Relaxed structures: I-42d MgGeP2(001) on Pm-3m SrTiO3(110)

2 cells of MgGeP2(001) on 3 of SrTiO3(110), with [010] along [1-10]; the film is strained by +1.9% and −4.0% in the plane and +1.7% along its normal. The learned potential PET-MAD placed the film on the substrate, for up to three pairs of terminations. DFT then relaxed up to 6 Å on each side of the interface, with the rest of the substrate held and the rest of the film rigid, and the same atoms of each slab alone.

The interface (14 Ge, 14 Mg, 63 O, 28 P, 21 Sr and 21 Ti atoms), relaxed in r2SCAN+rVV10:
161
Lattice="0 5.5182 0 -11.7059 0 0 0 0 51.84" pbc="T T F"
O -9.752 4.438 6.704
O -5.85 4.438 6.704
O -1.948 4.438 6.704
O -11.704 2.602 7.61
O -7.802 2.602 7.61
O -3.9 2.602 7.61
Ti -9.754 3.034 7.733
Ti -5.852 3.034 7.733
Ti -1.95 3.034 7.733
Sr -11.704 0.075 7.786
Sr -7.802 0.075 7.786
Sr -3.901 0.075 7.786
O -9.754 1.203 9.023
O -5.852 1.203 9.023
O -1.95 1.203 9.023
O -9.755 3.964 9.283
O -5.854 3.964 9.283
O -1.952 3.964 9.283
Ti -9.753 0.065 10.51
Ti -5.851 0.065 10.51
Ti -1.949 0.065 10.51
O -7.804 5.502 10.518
O -3.902 5.502 10.518
O 0 5.502 10.518
Sr -11.705 2.793 10.556
Sr -7.803 2.793 10.556
Sr -3.901 2.793 10.556
O -9.755 1.38 11.903
O -5.853 1.38 11.903
O -1.951 1.38 11.903
O -9.755 4.139 11.903
O -5.853 4.139 11.903
O -1.951 4.139 11.903
Sr -7.804 0 13.282
Sr -3.902 0 13.282
Sr 0 0 13.282
Ti -9.755 2.759 13.282
O -7.804 2.759 13.282
Ti -5.853 2.759 13.282
O -3.902 2.759 13.282
Ti -1.951 2.759 13.282
O 0 2.759 13.282
O -9.755 1.38 14.662
O -5.853 1.38 14.662
O -1.951 1.38 14.662
O -9.755 4.139 14.662
O -5.853 4.139 14.662
O -1.951 4.139 14.662
Ti -9.755 0 16.041
O -7.804 0 16.041
Ti -5.853 0 16.041
O -3.902 0 16.041
Ti -1.951 0 16.041
O 0 0 16.041
Sr -7.804 2.759 16.041
Sr -3.902 2.759 16.041
Sr 0 2.759 16.041
O -9.755 1.38 17.421
O -5.853 1.38 17.421
O -1.951 1.38 17.421
O -9.755 4.139 17.421
O -5.853 4.139 17.421
O -1.951 4.139 17.421
Sr -7.804 0 18.801
Sr -3.902 0 18.801
Sr 0 0 18.801
Ti -9.755 2.759 18.801
O -7.804 2.759 18.801
Ti -5.853 2.759 18.801
O -3.902 2.759 18.801
Ti -1.951 2.759 18.801
O 0 2.759 18.801
O -1.951 1.3 20.136
O -9.753 4.16 20.119
O -5.838 4.196 20.122
O -9.77 1.409 20.247
O -5.849 1.447 20.269
O -1.963 4.04 20.264
Ti -5.894 0.035 21.546
Ti -1.927 0.016 21.528
Sr -11.643 2.744 21.549
Sr -3.891 2.771 21.474
O -0.002 5.448 21.534
O -7.811 5.486 21.52
O -3.899 0.003 21.569
Sr -7.859 2.751 21.553
Ti -9.758 5.496 21.606
O -9.753 3.954 22.798
O -5.862 3.989 22.777
O -1.857 1.354 22.88
O -9.761 1.174 23.101
O -1.939 4.221 23.125
O -5.963 1.113 23.152
O -3.938 2.543 23.953
Sr -3.933 5.496 24.118
Ti -1.921 2.709 24.221
Ti -5.791 2.879 24.191
Sr -11.692 0.025 24.339
O -7.763 2.768 24.279
O -0.039 2.623 24.387
Ti -9.693 2.838 24.417
Sr -7.853 5.458 24.397
O -9.888 4.318 25.414
O -5.459 4.04 25.569
O -2.413 3.149 26.042
P -2.628 1.474 26.366
P -9.48 1.506 26.651
Mg -4.228 3.57 27.105
Mg -10.347 4.048 27.32
Ge -0.926 0.478 27.666
Ge -7.672 1.106 27.848
P -5.919 2.304 28.736
P -0.013 2.312 28.821
P -2.699 4.926 28.824
P -8.542 4.877 28.964
Mg -4.316 0.825 30.095
Mg -10.21 0.87 30.209
Ge -1.455 3.519 30.193
Ge -7.18 3.574 30.291
P -11.663 4.783 31.54
P -8.661 2.313 31.577
P -2.875 2.282 31.563
P -5.732 4.842 31.565
Mg -7.226 0.804 32.924
Mg -1.373 0.804 32.924
Ge -10.155 3.565 32.888
Ge -4.302 3.565 32.888
P -11.426 2.188 34.249
P -5.573 2.188 34.249
P -8.877 4.936 34.248
P -3.025 4.936 34.248
Ge -10.153 0.801 35.601
Ge -4.3 0.801 35.601
Mg -7.226 3.563 35.581
Mg -1.373 3.563 35.581
P -8.696 2.033 36.938
P -2.843 2.033 36.938
P -11.613 5.093 36.94
P -5.76 5.093 36.94
Ge -7.228 0.805 38.269
Ge -1.375 0.805 38.269
Mg -10.152 3.563 38.306
Mg -4.299 3.563 38.306
P -8.516 4.939 39.604
P -2.663 4.939 39.604
P -5.926 2.162 39.655
P -0.073 2.162 39.655
Ge -7.236 3.577 40.946
Ge -1.383 3.577 40.946
Mg -10.123 0.756 41.013
Mg -4.271 0.756 41.013
P -8.637 2.345 42.347
P -2.784 2.345 42.347
P -11.704 4.82 42.376
P -5.851 4.82 42.376
Ge -10.471 3.181 43.461
Ge -4.618 3.181 43.461
Mg -7.001 1.11 43.84
Mg -1.148 1.11 43.84
P -10.878 1.886 45.139
P -5.025 1.886 45.139

The strained slab of I-42d MgGeP2(001) alone (14 Ge, 14 Mg and 28 P atoms), relaxed in r2SCAN+rVV10:
56
Lattice="0 5.5182 0 -11.7059 0 0 0 0 32" pbc="T T F"
P -9.484 1.611 6.679
P -2.552 0.439 7.215
Mg -10.203 3.841 7.726
Ge -0.303 0.437 7.925
Mg -3.659 2.634 7.947
Ge -7.88 1.13 8.093
P -6.022 2.212 8.973
P -2.965 4.758 9.072
P -11.621 2.336 9.19
P -8.551 4.874 9.29
Mg -4.461 0.737 10.451
Ge -7.172 3.536 10.546
Ge -1.417 3.574 10.457
Mg -10.172 0.826 10.575
P -2.902 2.296 11.77
P -8.658 2.319 11.891
P -11.672 4.784 11.866
P -5.801 4.784 11.914
Mg -7.245 0.792 13.225
Mg -1.392 0.792 13.225
Ge -10.174 3.552 13.189
Ge -4.321 3.552 13.189
P -8.897 4.923 14.549
P -3.044 4.923 14.549
P -11.445 2.175 14.55
P -5.593 2.175 14.55
Ge -10.172 0.788 15.902
Ge -4.319 0.788 15.902
Mg -7.246 3.55 15.883
Mg -1.393 3.55 15.883
P -8.715 2.02 17.239
P -2.862 2.02 17.239
P -11.632 5.081 17.241
P -5.779 5.081 17.241
Ge -7.248 0.793 18.57
Ge -1.395 0.793 18.57
Mg -10.172 3.551 18.607
Mg -4.319 3.551 18.607
P -8.535 4.926 19.905
P -2.682 4.926 19.905
P -5.945 2.149 19.956
P -0.092 2.149 19.956
Ge -7.255 3.565 21.247
Ge -1.403 3.565 21.247
Mg -10.143 0.743 21.314
Mg -4.29 0.743 21.314
P -8.657 2.332 22.648
P -2.804 2.332 22.648
P -5.871 4.807 22.677
P -0.018 4.807 22.677
Ge -10.491 3.169 23.762
Ge -4.638 3.169 23.762
Mg -7.02 1.098 24.142
Mg -1.167 1.098 24.142
P -10.897 1.873 25.441
P -5.044 1.873 25.441
